Relaxed crystal structures

Cs3CoO4 (Pmma), relaxed in r2SCAN+U:
{"group": "Pmma", "cell": {"a": 6.083, "b": 9.425, "c": 6.747}, "sites": [["Cs", "4k", 0.25, 0.2074, 0.2785], ["Cs", "2f", 0.25, 0.5, 0.7589], ["Co", "2e", 0.25, 0, 0.8437], ["O", "2a", 0, 0, 0], ["O", "4k", 0.25, 0.1594, 0.7107], ["O", "2f", 0.25, 0.5, 0.2574]]}

Cs7Co3O10 (P1), relaxed in r2SCAN+U:
{"group": "P1", "cell": {"a": 6.358, "b": 9.224, "c": 9.305, "alpha": 61.7, "beta": 89.79, "gamma": 89.26}, "sites": [["Cs", "1a", 0, 0, 0], ["Cs", "1a", 0.0023, 0.012, 0.5643], ["Cs", "1a", 0.0124, 0.4829, 0.036], ["Cs", "1a", 0.5188, 0.6655, 0.2148], ["Cs", "1a", 0.5223, 0.6726, 0.6701], ["Cs", "1a", 0.5365, 0.1149, 0.2278], ["Cs", "1a", 0.9953, 0.4546, 0.5491], ["Co", "1a", 0.494, 0.2707, 0.8261], ["Co", "1a", 0.4996, 0.2734, 0.4773], ["Co", "1a", 0.5017, 0.9277, 0.8227], ["O", "1a", 0.2467, 0.3146, 0.8659], ["O", "1a", 0.2772, 0.3278, 0.35], ["O", "1a", 0.2786, 0.8033, 0.8787], ["O", "1a", 0.4927, 0.3849, 0.5952], ["O", "1a", 0.497, 0.0416, 0.9413], ["O", "1a", 0.5, 0.0485, 0.6015], ["O", "1a", 0.7303, 0.3255, 0.3582], ["O", "1a", 0.7316, 0.8057, 0.8784], ["O", "1a", 0.7396, 0.3148, 0.8672], ["O", "1a", 0.8455, 0.8182, 0.3766]]}

Cs5Co2O7 (Fmmm), relaxed in r2SCAN+U:
{"group": "Fmmm", "cell": {"a": 12.859, "b": 18.619, "c": 5.984}, "sites": [["Cs", "4a", 0, 0, 0], ["Cs", "16o", 0.3491, 0.1405, 0], ["Co", "8h", 0, 0.1934, 0], ["O", "8c", 0, 0.25, 0.25], ["O", "16o", 0.1138, 0.1417, 0], ["O", "4b", 0, 0, 0.5]]}

Cs5Co2O7 (Fmm2), relaxed in r2SCAN+U:
{"group": "Fmm2", "cell": {"a": 5.958, "b": 18.275, "c": 12.674}, "sites": [["Cs", "4a", 0, 0, 0], ["Cs", "8c", 0, 0.1592, 0.3839], ["Cs", "8c", 0, 0.1216, 0.691], ["Co", "8c", 0, 0.1938, 0.0598], ["O", "8b", 0.25, 0.25, 0.0828], ["O", "8c", 0, 0.1632, 0.9284], ["O", "8c", 0, 0.1225, 0.1513], ["O", "4a", 0, 0, 0.5089]]}

Rb5Co2O7 (Fmm2), relaxed in r2SCAN+U:
{"group": "Fmm2", "cell": {"a": 5.814, "b": 17.651, "c": 12.012}, "sites": [["Rb", "4a", 0, 0, 0], ["Rb", "8c", 0, 0.1541, 0.3783], ["Rb", "8c", 0, 0.1247, 0.6794], ["Co", "8c", 0, 0.1897, 0.0466], ["O", "8b", 0.25, 0.25, 0.0657], ["O", "8c", 0, 0.1529, 0.9107], ["O", "8c", 0, 0.1204, 0.1499], ["O", "4a", 0, 0, 0.5078]]}

Fr5Co2O7 (Fmm2), relaxed in r2SCAN+U:
{"group": "Fmm2", "cell": {"a": 6.021, "b": 18.519, "c": 13.028}, "sites": [["Fr", "4a", 0, 0, 0], ["Fr", "8c", 0, 0.1598, 0.3862], ["Fr", "8c", 0, 0.1199, 0.6939], ["Co", "8c", 0, 0.1954, 0.0642], ["O", "8b", 0.25, 0.25, 0.0878], ["O", "8c", 0, 0.1665, 0.9356], ["O", "8c", 0, 0.1236, 0.1511], ["O", "4a", 0, 0, 0.5105]]}

Cs2Co2O5 (R-3m), relaxed in r2SCAN+U:
{"group": "R-3m", "cell": {"a": 5.774, "c": 21.955}, "sites": [["Cs", "6c", 0, 0, 0.0943], ["Co", "6c", 0, 0, 0.305], ["O", "6c", 0, 0, 0.227], ["O", "9e", 0.5, 0, 0]]}

Fr5Co2O7 (Fmmm), relaxed in r2SCAN+U:
{"group": "Fmmm", "cell": {"a": 13.236, "b": 18.889, "c": 6.052}, "sites": [["Fr", "4a", 0, 0, 0], ["Fr", "16o", 0.3488, 0.141, 0], ["Co", "8h", 0, 0.1949, 0], ["O", "8c", 0, 0.25, 0.25], ["O", "16o", 0.1107, 0.1441, 0], ["O", "4b", 0, 0, 0.5]]}

Fr5Co2O7 (Pc), relaxed in r2SCAN+U:
{"group": "Pc", "cell": {"a": 6.466, "b": 9.163, "c": 13.655, "beta": 118.18}, "sites": [["Fr", "2a", 0, 0.069, 0], ["Fr", "2a", 0.0203, 0.4184, 0.5386], ["Fr", "2a", 0.3006, 0.1103, 0.7903], ["Fr", "2a", 0.6658, 0.1939, 0.1807], ["Fr", "2a", 0.7414, 0.3841, 0.7557], ["Co", "2a", 0.4134, 0.4267, 0.9284], ["Co", "2a", 0.4344, 0.1993, 0.4743], ["O", "2a", 0.1584, 0.1451, 0.3821], ["O", "2a", 0.2323, 0.3251, 0.9697], ["O", "2a", 0.2694, 0.4413, 0.7825], ["O", "2a", 0.4761, 0.3932, 0.5002], ["O", "2a", 0.4871, 0.1248, 0.6023], ["O", "2a", 0.5999, 0.1487, 0.4129], ["O", "2a", 0.6761, 0.3238, 0.9707]]}

Fr5Co2O7 (Cmm2), relaxed in r2SCAN+U:
{"group": "Cmm2", "cell": {"a": 6.192, "b": 12.767, "c": 9.907}, "sites": [["Fr", "2a", 0, 0, 0], ["Fr", "4e", 0, 0.3506, 0.2722], ["Fr", "4e", 0, 0.3515, 0.7015], ["Co", "2a", 0, 0, 0.366], ["Co", "2a", 0, 0, 0.6277], ["O", "2b", 0, 0.5, 0.9777], ["O", "4d", 0.2212, 0, 0.4929], ["O", "4e", 0, 0.1091, 0.7238], ["O", "4e", 0, 0.1146, 0.2676]]}

Fr2CoO3 (Cmcm), relaxed in r2SCAN+U:
{"group": "Cmcm", "cell": {"a": 13.436, "b": 6.946, "c": 6.067}, "sites": [["Fr", "8g", 0.152, 0.2827, 0.25], ["Co", "4c", 0, 0.8478, 0.25], ["O", "4a", 0, 0, 0], ["O", "8g", 0.1106, 0.7145, 0.25]]}

Fr2CoO3 (C2/m), relaxed in r2SCAN+U:
{"group": "C2/m", "cell": {"a": 13.628, "b": 6.048, "c": 6.861, "beta": 91.96}, "sites": [["Fr", "4i", 0.1156, 0.5, 0.3002], ["Fr", "4i", 0.4133, 0.5, 0.2547], ["Co", "4i", 0.2618, 0, 0.1547], ["O", "4e", 0.25, 0.25, 0], ["O", "4i", 0.1669, 0, 0.3205], ["O", "4i", 0.3809, 0, 0.2578]]}

Fr2CoO3 (Cm), relaxed in r2SCAN+U:
{"group": "Cm", "cell": {"a": 13.226, "b": 6.019, "c": 7.229, "beta": 97.39}, "sites": [["Fr", "2a", 0.136, 0.5, 0.325], ["Fr", "2a", 0.8443, 0.5, 0.3686], ["Fr", "2a", 0.0712, 0, 0.7101], ["Fr", "2a", 0.7719, 0, 0.8612], ["Co", "2a", 0.9848, 0, 0.1798], ["Co", "2a", 0.9461, 0.5, 0.8864], ["O", "4b", -0.027, 0.2516, 0.0329], ["O", "2a", 0.1061, 0, 0.3076], ["O", "2a", 0.8835, 0, 0.3145], ["O", "2a", 0.0271, 0.5, 0.7118], ["O", "2a", 0.817, 0.5, 0.7926]]}
